Relaxed surfaces of MgCrO4 (Cmcm)

Miller indices refer to the conventional cell with roughly a = 5.5 Å, b = 8.3 Å, c = 6.3 Å. A slab's termination, or an adsorbate's site, needn't be the most stable one. Unless it was free, the lattice is the bulk crystal's, which may come from another functional.

A (011) slab (10 Cr, 10 Mg and 40 O atoms), relaxed in r2SCAN:
60
Lattice="5.4845 0 0 0 10.4567 0 0 0 26.6563" pbc="T T F"
O 2.742 8.085 6.975
O 2.742 3.088 7.197
O 1.415 5.478 7.244
O 4.069 5.478 7.244
Cr 2.742 4.665 7.736
Mg 0 6.43 8.276
Mg 2.742 1.592 8.423
Cr 2.742 8.467 8.488
O 2.742 10.112 8.606
O 1.34 7.824 9.192
O 4.145 7.824 9.192
O 2.742 4.648 9.364
O 1.377 2.194 9.757
O 4.107 2.194 9.757
O 0 5.052 9.778
O 0 10.369 9.76
Cr 0 1.42 10.305
Mg 0 8.533 10.679
Mg 2.742 3.349 10.884
Cr 0 5.2 11.37
O 0 6.763 11.74
O 0 1.449 11.906
O 1.374 4.459 11.984
O 4.11 4.459 11.984
O 1.358 9.315 12.142
O 4.127 9.315 12.142
O 2.742 7.022 12.248
O 2.742 1.853 12.33
Cr 2.742 8.558 12.716
Mg 0 0 13.328
Mg 2.742 5.228 13.328
Cr 2.742 1.899 13.94
O 2.742 8.603 14.326
O 2.742 3.435 14.409
O 1.358 1.142 14.515
O 4.127 1.142 14.515
O 1.374 5.998 14.672
O 4.11 5.998 14.672
O 0 9.008 14.75
O 0 3.693 14.916
Cr 0 5.257 15.286
Mg 2.742 7.107 15.772
Mg 0 1.923 15.977
Cr 0 9.037 16.351
O 0 0.088 16.897
O 0 5.405 16.879
O 1.377 8.263 16.899
O 4.107 8.263 16.899
O 2.742 5.809 17.293
O 1.34 2.632 17.464
O 4.145 2.632 17.464
O 2.742 0.344 18.051
Cr 2.742 1.99 18.168
Mg 2.742 8.865 18.233
Mg 0 4.027 18.38
Cr 2.742 5.791 18.92
O 1.415 4.979 19.413
O 4.069 4.979 19.413
O 2.742 7.368 19.459
O 2.742 2.371 19.682

A (112) slab (8 Cr, 8 Mg and 32 O atoms), relaxed in r2SCAN:
48
Lattice="4.9795 0 0 -1.0613 11.1387 0 0 0 23.8844" pbc="T T F"
O 0.04 1.507 6.9
O 3.302 3.699 7.037
O 3.636 6.635 7.331
O -0.344 9.169 7.462
Cr 4.567 2.908 7.682
O 0.791 4 7.805
Mg 2.278 5.254 7.979
Mg -0.957 10.991 7.972
Cr -0.488 7.702 8.211
O 1.021 7.038 8.576
O 2.206 10.572 8.728
O 4.147 2.409 9.177
O 3.679 7.962 9.581
O 0.933 0.161 9.832
O 2.582 5.287 10.026
Cr 1.426 10.73 10.139
Mg 1.944 7.242 10.428
O 1.698 2.806 10.489
Mg -0.03 1.818 10.889
O 1.391 9.274 10.953
O 3.25 0.628 11.095
Cr 2.501 4.026 11.147
O 0.264 6.5 11.427
O 4.022 3.534 11.643
O 2.916 7.454 12.241
O 1.695 4.488 12.457
Cr -0.541 6.962 12.737
O 3.688 10.36 12.79
O 0.568 1.715 12.932
Mg 1.989 9.17 12.995
O 0.261 8.183 13.395
Mg 0.015 3.746 13.457
Cr 0.533 0.259 13.745
O 4.356 5.702 13.858
O 1.026 10.827 14.053
O 3.26 3.027 14.304
O 2.791 8.58 14.708
O 4.732 0.417 15.156
O 0.938 3.95 15.308
Cr 2.447 3.287 15.673
Mg -0.319 5.735 15.905
Mg 1.855 11.137 15.912
O 1.168 6.988 16.08
Cr 2.372 8.08 16.202
O 2.303 1.82 16.422
O 3.302 4.353 16.554
O 3.636 7.29 16.848
O 1.92 9.481 16.985

A (111) slab (12 Cr, 12 Mg and 48 O atoms), relaxed in r2SCAN:
72
Lattice="8.0645 0 0 -2.4193 9.6606 0 0 0 25.4566" pbc="T T F"
O 4.876 3.625 7.238
O 3.595 8.48 7.158
O 7.208 1.851 8.05
O 2.448 4.096 8.124
Mg 4.924 9.613 8.075
O 5.805 6.642 8.167
O 1.162 8.901 8.177
Cr 3.963 3.581 8.515
Cr 2.651 8.376 8.489
O -1.511 9.048 8.942
O 3.951 1.965 9.135
O -0.299 4.211 9.109
O 2.706 6.833 9.105
Mg 1.315 5.354 9.165
Mg 2.481 0.627 9.27
Cr -0.315 2.624 9.391
Cr -1.542 7.362 9.356
O -0.028 6.841 9.54
O 3.414 9.406 9.541
O 1.179 2.102 9.713
O 4.57 4.574 9.667
O 6.8 2.267 10.73
Mg 4.988 1.291 10.765
Mg 3.84 6.029 10.813
O 5.638 7.123 10.763
O 2.005 5.035 11.043
O 3.232 0.163 11.087
O 2.969 7.626 11.846
O 4.137 2.809 11.894
O 0.731 0.44 11.996
O -0.484 5.306 11.996
Cr 2.22 0.004 12.422
Cr 1.008 4.846 12.377
O 5.91 0.501 12.511
O 4.712 5.337 12.586
Mg 7.481 1.875 12.706
Mg 6.279 6.704 12.751
O 0.983 3.243 12.87
O -0.214 8.078 12.945
Cr 3.475 8.575 13.034
Cr 4.687 3.733 13.079
O 6.18 3.273 13.46
O 4.964 8.139 13.461
O 2.727 0.954 13.611
O 1.559 5.77 13.563
O 3.69 3.544 14.414
O 2.464 8.416 14.37
Mg 1.855 2.55 14.643
O 0.057 1.456 14.694
O -1.105 6.312 14.726
Mg 0.708 7.288 14.692
O 4.517 6.477 15.744
O 1.126 4.005 15.79
O 5.723 1.738 15.916
O -0.138 8.834 15.916
Cr 7.237 1.217 16.101
Cr 6.011 5.955 16.066
Mg 3.214 7.952 16.187
Mg 4.38 3.225 16.292
O 5.994 4.368 16.347
O 1.745 6.614 16.322
O 2.989 1.746 16.352
O 4.788 9.192 16.515
Cr 1.732 4.998 16.942
Cr 3.044 0.203 16.967
O -0.109 1.938 17.29
O 3.248 4.483 17.332
O 2.114 9.338 17.28
O -1.512 6.728 17.406
Mg -1.647 8.626 17.381
O 0.819 4.954 18.219
O 2.101 0.099 18.299

A (010) slab (6 Cr, 6 Mg and 24 O atoms), relaxed in r2SCAN:
36
Lattice="5.4845 0 0 0 6.3436 0 0 0 26.8428" pbc="T T F"
O 0 0.289 7.175
O 0 2.883 7.175
Cr 0 1.586 8.069
O 1.438 1.586 9.032
O 4.046 1.586 9.032
Mg 2.742 0.056 9.376
Mg 2.742 3.115 9.376
O 1.407 4.758 9.454
O 4.077 4.758 9.454
Cr 0 4.758 10.388
O 0 3.459 11.335
O 0 6.056 11.335
O 2.742 0.269 11.402
O 2.742 2.903 11.402
Cr 2.742 1.586 12.317
O 1.351 1.586 13.252
O 4.134 1.586 13.252
Mg 0 0 13.421
Mg 0 3.172 13.421
O 1.351 4.758 13.591
O 4.134 4.758 13.591
Cr 2.742 4.758 14.525
O 2.742 3.441 15.441
O 2.742 6.075 15.441
O 0 0.287 15.508
O 0 2.885 15.508
Cr 0 1.586 16.455
O 1.407 1.586 17.388
O 4.077 1.586 17.388
Mg 2.742 3.228 17.467
Mg 2.742 6.287 17.467
O 1.438 4.758 17.811
O 4.046 4.758 17.811
Cr 0 4.758 18.774
O 0 3.461 19.668
O 0 6.055 19.668
